Relaxed point defects in Fe3Co4Ge2 (P-3m1)

Each is one defect in a periodic cell, named by the atoms that it adds and removes. Nearby atoms may have rearranged, and its site needn't be the most stable one. Unless it was free, the lattice is the bulk crystal's, which may come from another functional.

Zr in place of one Ge atom (Co36Fe27Ge17Zr, net moment 129.9 μB), relaxed in r2SCAN:
81
Lattice="6.0278 -3.4802 -7.4646 0 6.9604 -7.4646 6.0278 3.4802 7.4646" pbc="T T T"
Co 6.028 3.471 -12.459
Fe 3.988 4.623 -10.755
Fe 8.067 4.623 -10.755
Fe 6.028 1.12 -10.745
Co 6.028 3.407 -9.975
Ge 6.028 -1.16 -9.146
Ge 4.013 2.313 -9.126
Ge 8.043 2.313 -9.126
Ge 2 5.799 -9.126
Zr 6.028 5.8 -9.137
Ge 10.055 5.799 -9.126
Co 6.028 1.154 -8.278
Co 3.961 4.607 -8.244
Co 8.095 4.607 -8.244
Fe 6.028 3.452 -7.442
Co 6.028 -1.16 -6.704
Co 4.013 2.316 -6.658
Co 8.043 2.316 -6.658
Co 2.003 5.797 -6.658
Co 10.053 5.797 -6.658
Co 6.028 5.8 -6.587
Ge 6.028 1.16 -5.816
Ge 4.014 4.638 -5.791
Ge 8.042 4.638 -5.791
Co 4.011 0.005 -4.995
Co 8.045 0.005 -4.995
Co 2.009 3.48 -4.982
Co 6.028 3.479 -4.972
Co 10.047 3.48 -4.982
Co 4.017 6.961 -4.972
Co 8.039 6.961 -4.972
Fe 6.028 -1.16 -4.281
Fe 4.012 2.324 -4.2
Fe 8.044 2.324 -4.2
Fe 2.009 5.792 -4.2
Fe 6.028 5.8 -4.158
Fe 10.046 5.792 -4.2
Fe 1.974 1.18 -3.28
Fe 6.028 1.195 -3.29
Fe 10.081 1.18 -3.28
Fe 4.019 4.641 -3.258
Fe 8.036 4.641 -3.258
Fe 6.028 8.12 -3.258
Co 3.955 0.037 -2.51
Co 8.101 0.037 -2.51
Co 2.011 3.481 -2.483
Co 6.028 3.487 -2.472
Co 10.045 3.481 -2.483
Co 4.025 6.957 -2.472
Co 8.031 6.957 -2.472
Ge 4.016 2.329 -1.661
Ge 8.04 2.329 -1.661
Ge 6.028 5.8 -1.643
Co 2.004 1.163 -0.813
Co 6.028 1.227 -0.779
Co 10.052 1.163 -0.813
Co 4.02 4.641 -0.8
Co 8.035 4.641 -0.8
Co 6.028 8.118 -0.8
Fe 3.994 0.014 0.023
Fe 8.062 0.014 0.023
Fe 2.011 3.481 -0.007
Fe 6.028 3.512 0.018
Fe 10.044 3.481 -0.007
Fe 4.046 6.944 0.018
Fe 8.009 6.944 0.018
Co 4.018 2.327 0.806
Co 8.038 2.327 0.806
Co 6.028 5.8 0.82
Ge 2.009 1.16 1.648
Ge 10.047 1.16 1.648
Ge 6.028 1.165 1.674
Ge 4.018 4.64 1.663
Ge 8.038 4.64 1.663
Ge 6.028 8.121 1.663
Co 6.028 3.481 2.482
Fe 4.026 2.324 3.265
Fe 8.03 2.324 3.265
Fe 6.028 5.8 3.255
Co 6.028 3.478 4.982
Fe 6.028 3.478 7.458

Al in place of one Fe atom (AlCo36Fe26Ge18, net moment 127 μB), relaxed in r2SCAN:
81
Lattice="6.0278 -3.4802 -7.4646 0 6.9604 -7.4646 6.0278 3.4802 7.4646" pbc="T T T"
Co 6.031 3.482 -12.42
Fe 6.031 1.161 -10.725
Fe 4.021 4.642 -10.725
Fe 8.041 4.642 -10.725
Co 6.031 3.482 -9.935
Ge 6.031 -1.164 -9.12
Ge 4.021 2.321 -9.127
Ge 8.041 2.321 -9.127
Ge 2.007 5.805 -9.12
Ge 6.031 5.803 -9.127
Ge 10.055 5.805 -9.12
Co 6.031 1.161 -8.267
Co 4.021 4.642 -8.267
Co 8.041 4.643 -8.268
Fe 4.024 -0.001 -7.463
Fe 2.011 3.485 -7.463
Fe 6.031 3.482 -7.462
Co 6.031 -1.141 -6.653
Co 4.021 2.322 -6.661
Co 8.04 2.322 -6.661
Co 2.028 5.793 -6.653
Co 6.031 5.802 -6.661
Co 10.034 5.793 -6.653
Ge 6.031 1.168 -5.799
Ge 4.027 4.639 -5.799
Ge 8.035 4.639 -5.799
Co 4.022 0.001 -4.979
Co 8.04 0.001 -4.978
Co 2.012 3.483 -4.979
Co 6.031 3.482 -4.978
Co 10.05 3.483 -4.978
Co 4.021 6.962 -4.978
Co 8.041 6.962 -4.978
Fe 6.031 -1.161 -4.201
Fe 4.02 2.321 -4.202
Fe 8.042 2.321 -4.201
Fe 2.01 5.803 -4.201
Fe 6.031 5.804 -4.201
Fe 10.052 5.804 -4.2
Fe 2.01 1.16 -3.262
Fe 6.031 1.159 -3.261
Fe 10.052 1.16 -3.262
Fe 4.02 4.643 -3.261
Fe 8.042 4.643 -3.261
Fe 6.031 8.125 -3.262
Co 4.02 0.002 -2.484
Co 8.041 0.002 -2.484
Co 2.012 3.481 -2.484
Co 6.031 3.482 -2.484
Co 10.05 3.481 -2.484
Co 4.022 6.963 -2.484
Co 8.04 6.963 -2.484
Ge 4.027 2.325 -1.663
Ge 8.035 2.325 -1.663
Ge 6.031 5.796 -1.663
Co 2.028 1.171 -0.81
Co 6.031 1.161 -0.801
Co 10.034 1.171 -0.81
Co 4.021 4.642 -0.801
Co 8.041 4.642 -0.801
Co 6.031 8.104 -0.81
Al 0.003 0.002 0.001
Fe 4.018 0.002 0.001
Fe 8.044 0.002 0.001
Fe 2.011 3.479 0.001
Fe 6.031 3.482 -0.001
Fe 4.023 6.965 0.001
Co 4.021 2.321 0.805
Co 8.041 2.321 0.805
Co 6.031 5.803 0.805
Ge 2.007 1.159 1.658
Ge 6.031 1.161 1.665
Ge 10.054 1.159 1.658
Ge 4.021 4.643 1.665
Ge 8.041 4.643 1.665
Ge 6.031 8.128 1.658
Co 6.031 3.482 2.473
Fe 4.021 2.322 3.263
Fe 8.041 2.322 3.263
Fe 6.031 5.803 3.263
Co 6.031 3.482 4.957

Al in place of one Co atom (AlCo35Fe27Ge18, net moment 128.3 μB), relaxed in r2SCAN:
81
Lattice="6.0278 -3.4802 -7.4646 0 6.9604 -7.4646 6.0278 3.4802 7.4646" pbc="T T T"
Fe 6.028 3.48 -14.92
Al 6.028 3.48 -12.286
Fe 6.028 1.167 -10.753
Fe 4.024 4.637 -10.753
Fe 8.031 4.637 -10.753
Co 6.028 3.48 -9.884
Ge 6.028 -1.157 -9.121
Ge 4.019 2.32 -9.131
Ge 8.037 2.32 -9.131
Ge 2.012 5.799 -9.121
Ge 6.028 5.8 -9.131
Ge 10.044 5.799 -9.121
Co 6.028 1.158 -8.267
Co 4.017 4.641 -8.267
Co 8.039 4.641 -8.267
Fe 4.02 0.005 -7.471
Fe 2.014 3.479 -7.471
Fe 6.028 3.48 -7.447
Co 4.016 2.319 -6.663
Co 8.04 2.319 -6.663
Co 6.028 5.803 -6.663
Co 6.028 -1.18 -6.64
Co 1.992 5.81 -6.64
Co 10.064 5.81 -6.64
Ge 6.028 1.159 -5.806
Ge 4.018 4.641 -5.806
Ge 8.038 4.641 -5.806
Co 4.007 0.011 -4.986
Co 8.049 0.011 -4.986
Co 2.013 3.464 -4.986
Co 6.028 3.48 -4.981
Co 10.043 3.464 -4.986
Co 4.034 6.965 -4.986
Co 8.021 6.965 -4.986
Fe 6.028 -1.097 -4.177
Fe 4.017 2.319 -4.206
Fe 8.039 2.319 -4.206
Fe 2.064 5.769 -4.177
Fe 6.028 5.802 -4.206
Fe 9.992 5.769 -4.177
Fe 2.005 1.158 -3.266
Fe 6.028 1.168 -3.262
Fe 10.05 1.158 -3.266
Fe 4.025 4.636 -3.262
Fe 8.031 4.636 -3.262
Fe 6.028 8.125 -3.266
Co 4.016 0.005 -2.483
Co 8.04 0.005 -2.483
Co 2.012 3.476 -2.483
Co 6.028 3.48 -2.476
Co 10.044 3.476 -2.483
Co 4.024 6.96 -2.483
Co 8.032 6.96 -2.483
Ge 4.018 2.32 -1.671
Ge 8.038 2.32 -1.671
Ge 6.028 5.801 -1.671
Co 2.011 1.161 -0.812
Co 6.028 1.158 -0.807
Co 10.044 1.161 -0.812
Co 4.017 4.641 -0.807
Co 8.039 4.641 -0.807
Co 6.028 8.118 -0.812
Fe 4.022 -0.004 -0.007
Fe 8.034 -0.004 -0.007
Fe 2.008 3.485 -0.007
Fe 6.028 3.48 -0.014
Fe 4.014 6.959 -0.007
Co 4.037 2.331 0.79
Co 8.019 2.331 0.79
Co 6.028 5.779 0.79
Ge 2.074 1.197 1.63
Ge 9.982 1.197 1.63
Ge 6.028 8.046 1.63
Ge 6.028 1.164 1.66
Ge 4.022 4.638 1.66
Ge 8.033 4.638 1.66
Co 6.028 3.48 2.474
Fe 4.021 2.322 3.266
Fe 8.034 2.322 3.266
Fe 6.028 5.797 3.266
Co 6.028 3.48 4.98

Al in place of one Ge atom (AlCo36Fe27Ge17, net moment 131.7 μB), relaxed in r2SCAN:
81
Lattice="6.0278 -3.4802 -7.4646 0 6.9604 -7.4646 6.0278 3.4802 7.4646" pbc="T T T"
Co 6.031 3.482 -12.444
Fe 6.031 1.157 -10.728
Fe 4.033 4.648 -10.715
Fe 8.029 4.648 -10.715
Co 6.031 3.476 -9.958
Ge 6.031 -1.158 -9.128
Ge 4.023 2.322 -9.124
Ge 8.039 2.323 -9.124
Ge 2.013 5.803 -9.124
Al 6.03 5.802 -9.12
Ge 10.048 5.803 -9.125
Co 6.031 1.163 -8.268
Co 4.014 4.637 -8.265
Co 8.048 4.637 -8.264
Fe 4.022 0.001 -7.464
Fe 2.01 3.48 -7.461
Fe 6.03 3.498 -7.477
Fe 4.035 6.954 -7.477
Co 6.031 -1.158 -6.666
Co 4.023 2.322 -6.659
Co 8.039 2.322 -6.659
Co 2.013 5.803 -6.659
Co 10.049 5.803 -6.659
Co 6.031 5.802 -6.647
Ge 6.031 1.164 -5.802
Ge 4.023 4.643 -5.8
Ge 8.039 4.642 -5.801
Co 4.021 0.002 -4.979
Co 8.041 0.002 -4.98
Co 2.013 3.482 -4.978
Co 6.031 3.48 -4.977
Co 10.049 3.483 -4.977
Co 4.02 6.963 -4.977
Co 8.042 6.963 -4.976
Fe 6.031 -1.158 -4.21
Fe 4.022 2.322 -4.201
Fe 8.039 2.322 -4.201
Fe 2.013 5.803 -4.201
Fe 6.031 5.802 -4.196
Fe 10.049 5.802 -4.201
Fe 6.031 1.149 -3.251
Fe 2.009 1.164 -3.264
Fe 10.053 1.164 -3.264
Fe 4.022 4.642 -3.26
Fe 8.04 4.642 -3.26
Fe 6.031 8.122 -3.26
Co 4.016 0.005 -2.494
Co 8.046 0.005 -2.493
Co 2.013 3.482 -2.484
Co 6.031 3.482 -2.484
Co 10.049 3.482 -2.484
Co 4.022 6.962 -2.484
Co 8.041 6.962 -2.484
Ge 4.022 2.321 -1.659
Ge 8.04 2.32 -1.66
Ge 6.031 5.802 -1.658
Co 2.014 1.161 -0.804
Co 6.031 1.171 -0.8
Co 10.048 1.161 -0.804
Co 4.022 4.642 -0.802
Co 8.04 4.642 -0.802
Co 6.031 8.122 -0.802
Fe 0.003 0.003 0
Fe 8.026 -0.006 -0.012
Fe 2.012 3.481 0
Fe 6.031 3.485 0.004
Fe 4.024 6.961 0.004
Co 4.021 2.321 0.806
Co 8.041 2.321 0.806
Co 6.031 5.802 0.808
Ge 2.015 1.161 1.663
Ge 6.031 1.16 1.663
Ge 10.048 1.161 1.663
Ge 4.019 4.641 1.662
Ge 8.042 4.641 1.662
Ge 6.031 8.124 1.662
Co 6.031 3.481 2.487
Fe 4.021 2.321 3.263
Fe 8.04 2.321 3.263
Fe 6.03 5.802 3.262
Co 6.031 3.482 4.981

V in place of one Fe atom (Co36Fe26Ge18V, net moment 127.5 μB), relaxed in r2SCAN:
81
Lattice="6.0278 -3.4802 -7.4646 0 6.9604 -7.4646 6.0278 3.4802 7.4646" pbc="T T T"
Co 6.031 3.482 -12.427
Fe 6.031 1.159 -10.729
Fe 4.019 4.643 -10.729
Fe 8.043 4.644 -10.729
Co 6.031 3.482 -9.928
Ge 6.031 -1.172 -9.114
Ge 4.024 2.323 -9.128
Ge 8.038 2.323 -9.128
Ge 2.001 5.809 -9.114
Ge 6.031 5.799 -9.128
Ge 10.061 5.809 -9.114
Co 6.031 1.16 -8.267
Co 4.02 4.643 -8.267
Co 8.042 4.643 -8.267
Fe 4.02 0.005 -7.463
Fe 2.014 3.479 -7.463
Fe 6.031 3.482 -7.462
Co 6.031 -1.143 -6.653
Co 4.019 2.32 -6.661
Co 8.043 2.32 -6.661
Co 2.026 5.794 -6.653
Co 6.031 5.805 -6.661
Co 10.036 5.794 -6.653
Ge 6.031 1.17 -5.797
Ge 4.028 4.638 -5.797
Ge 8.034 4.638 -5.797
Co 4.021 -0.001 -4.981
Co 8.041 -0.001 -4.981
Co 2.009 3.483 -4.981
Co 6.031 3.482 -4.985
Co 10.052 3.483 -4.981
Co 4.02 6.964 -4.981
Co 8.042 6.964 -4.981
Fe 6.031 -1.156 -4.194
Fe 4.02 2.321 -4.2
Fe 8.042 2.321 -4.2
Fe 2.014 5.801 -4.194
Fe 6.031 5.804 -4.2
Fe 10.048 5.801 -4.194
Fe 2.015 1.163 -3.268
Fe 6.031 1.159 -3.263
Fe 10.048 1.163 -3.268
Fe 4.019 4.643 -3.263
Fe 8.042 4.643 -3.263
Fe 6.031 8.12 -3.268
Co 4.019 0 -2.481
Co 8.042 0 -2.481
Co 2.009 3.481 -2.481
Co 6.031 3.482 -2.477
Co 10.052 3.481 -2.481
Co 4.021 6.965 -2.481
Co 8.041 6.965 -2.481
Ge 4.028 2.326 -1.666
Ge 8.033 2.326 -1.665
Ge 6.031 5.794 -1.665
Co 2.026 1.169 -0.809
Co 6.031 1.159 -0.801
Co 10.036 1.169 -0.809
Co 4.019 4.643 -0.801
Co 8.043 4.644 -0.801
Co 6.031 8.106 -0.809
V 0.003 0.002 0.001
Fe 4.025 0.002 0.001
Fe 8.037 0.002 0.001
Fe 2.014 3.485 0.001
Fe 6.031 3.482 -0.001
Fe 4.02 6.959 0.001
Co 4.02 2.321 0.805
Co 8.042 2.321 0.805
Co 6.031 5.804 0.805
Ge 2.001 1.155 1.652
Ge 6.031 1.164 1.666
Ge 10.061 1.155 1.652
Ge 4.024 4.641 1.666
Ge 8.038 4.641 1.666
Ge 6.031 8.136 1.652
Co 6.031 3.482 2.467
Fe 4.019 2.32 3.266
Fe 8.043 2.32 3.266
Fe 6.031 5.805 3.266
Co 6.031 3.482 4.964

V in place of one Co atom (Co35Fe27Ge18V, net moment 127.2 μB), relaxed in r2SCAN:
81
Lattice="6.0278 -3.4802 -7.4646 0 6.9604 -7.4646 6.0278 3.4802 7.4646" pbc="T T T"
V 6.032 3.482 -12.386
Fe 6.031 1.157 -10.731
Fe 4.017 4.645 -10.731
Fe 8.045 4.645 -10.73
Co 6.031 3.482 -9.906
Ge 6.031 -1.154 -9.13
Ge 4.021 2.321 -9.125
Ge 8.041 2.321 -9.125
Ge 2.016 5.8 -9.13
Ge 6.031 5.803 -9.125
Ge 10.045 5.8 -9.13
Co 6.031 1.161 -8.264
Co 4.021 4.642 -8.265
Co 8.041 4.642 -8.264
Fe 4.023 0.003 -7.466
Fe 2.015 3.482 -7.466
Fe 6.031 3.482 -7.439
Co 6.031 -1.164 -6.657
Co 4.021 2.321 -6.659
Co 8.041 2.322 -6.659
Co 2.007 5.805 -6.657
Co 6.031 5.802 -6.659
Co 10.056 5.805 -6.657
Ge 6.031 1.161 -5.799
Ge 4.021 4.642 -5.799
Ge 8.041 4.642 -5.798
Co 4.023 0.01 -4.979
Co 8.038 0.011 -4.978
Co 2.02 3.479 -4.979
Co 6.031 3.482 -4.977
Co 10.041 3.479 -4.979
Co 4.028 6.956 -4.978
Co 8.034 6.956 -4.979
Fe 6.031 -1.136 -4.18
Fe 4.023 2.323 -4.198
Fe 8.038 2.323 -4.198
Fe 2.031 5.791 -4.181
Fe 6.031 5.799 -4.198
Fe 10.032 5.792 -4.181
Fe 2.011 1.161 -3.27
Fe 6.031 1.178 -3.258
Fe 10.051 1.161 -3.269
Fe 4.035 4.634 -3.258
Fe 8.028 4.635 -3.258
Fe 6.031 8.123 -3.269
Co 4.022 0.002 -2.483
Co 8.039 0.002 -2.482
Co 2.013 3.482 -2.483
Co 6.031 3.482 -2.472
Co 10.049 3.482 -2.482
Co 4.022 6.961 -2.482
Co 8.04 6.961 -2.482
Ge 4.018 2.319 -1.664
Ge 8.044 2.319 -1.664
Ge 6.031 5.807 -1.664
Co 2.009 1.16 -0.814
Co 6.031 1.163 -0.802
Co 10.053 1.16 -0.813
Co 4.023 4.642 -0.802
Co 8.039 4.641 -0.802
Co 6.031 8.126 -0.813
Fe 4.022 0 -0.001
Fe 8.039 -0.001 -0.001
Fe 2.011 3.484 -0.001
Fe 6.031 3.482 -0.004
Fe 4.019 6.963 -0.001
Co 4.031 2.327 0.796
Co 8.031 2.327 0.796
Co 6.031 5.791 0.796
Ge 2.06 1.19 1.64
Ge 10.002 1.189 1.64
Ge 6.031 8.067 1.64
Ge 6.031 1.159 1.665
Ge 4.02 4.643 1.665
Ge 8.042 4.643 1.665
Co 6.031 3.482 2.469
Fe 4.021 2.322 3.264
Fe 8.04 2.321 3.264
Fe 6.031 5.802 3.264
Co 6.031 3.482 4.966
Fe 6.031 3.482 7.441

V in place of one Ge atom (Co36Fe27Ge17V, net moment 130 μB), relaxed in r2SCAN:
81
Lattice="6.0278 -3.4802 -7.4646 0 6.9604 -7.4646 6.0278 3.4802 7.4646" pbc="T T T"
Fe 6.028 3.48 -14.925
Co 6.028 3.48 -12.443
Fe 6.028 1.145 -10.732
Fe 4.007 4.634 -10.735
Fe 8.048 4.634 -10.735
Co 6.028 3.492 -9.936
V 6.028 5.8 -9.16
Ge 6.028 -1.16 -9.126
Ge 4.019 2.318 -9.126
Ge 8.036 2.318 -9.126
Ge 2.008 5.802 -9.126
Ge 10.048 5.802 -9.126
Co 6.028 1.159 -8.271
Co 4.036 4.65 -8.283
Co 8.02 4.65 -8.283
Fe 4.018 0 -7.461
Fe 8.038 0 -7.461
Fe 6.028 3.48 -7.464
Co 6.028 -1.16 -6.669
Co 4.017 2.322 -6.661
Co 8.038 2.322 -6.661
Co 2.01 5.798 -6.661
Co 6.028 5.8 -6.685
Co 10.045 5.798 -6.661
Ge 6.028 1.159 -5.809
Ge 4.021 4.642 -5.806
Ge 8.035 4.642 -5.806
Co 4.019 0 -4.978
Co 8.037 0 -4.978
Co 2.012 3.482 -4.984
Co 6.028 3.478 -4.983
Co 10.044 3.482 -4.984
Co 4.016 6.962 -4.983
Co 8.039 6.962 -4.983
Fe 6.028 -1.16 -4.175
Fe 4.018 2.32 -4.197
Fe 8.037 2.32 -4.197
Fe 2.009 5.8 -4.197
Fe 6.028 5.8 -4.196
Fe 10.047 5.8 -4.197
Fe 1.996 1.168 -3.267
Fe 6.028 1.173 -3.271
Fe 10.059 1.168 -3.267
Fe 4.022 4.642 -3.264
Fe 8.034 4.642 -3.264
Fe 6.028 8.116 -3.264
Co 4.029 -0.006 -2.471
Co 8.027 -0.006 -2.471
Co 2.011 3.481 -2.48
Co 6.028 3.478 -2.479
Co 10.044 3.481 -2.48
Co 4.016 6.962 -2.479
Co 8.039 6.962 -2.479
Ge 4.017 2.32 -1.661
Ge 8.039 2.32 -1.661
Ge 6.028 5.8 -1.658
Co 6.028 1.14 -0.818
Co 2.008 1.161 -0.807
Co 10.047 1.161 -0.807
Co 4.02 4.641 -0.802
Co 8.036 4.641 -0.802
Co 6.028 8.119 -0.802
Fe 4.018 0 0
Fe 8.037 0 0
Fe 6.028 3.489 0.007
Fe 4.026 6.956 0.007
Fe 8.03 6.956 0.007
Co 4.021 2.32 0.803
Co 8.035 2.32 0.803
Co 6.028 5.8 0.812
Ge 2.008 1.161 1.656
Ge 6.028 1.157 1.659
Ge 10.047 1.161 1.656
Ge 4.015 4.638 1.667
Ge 8.04 4.638 1.667
Ge 6.028 8.124 1.667
Co 6.028 3.477 2.48
Fe 4.018 2.321 3.268
Fe 8.037 2.321 3.268
Fe 6.028 5.8 3.265
Co 6.028 3.478 4.984
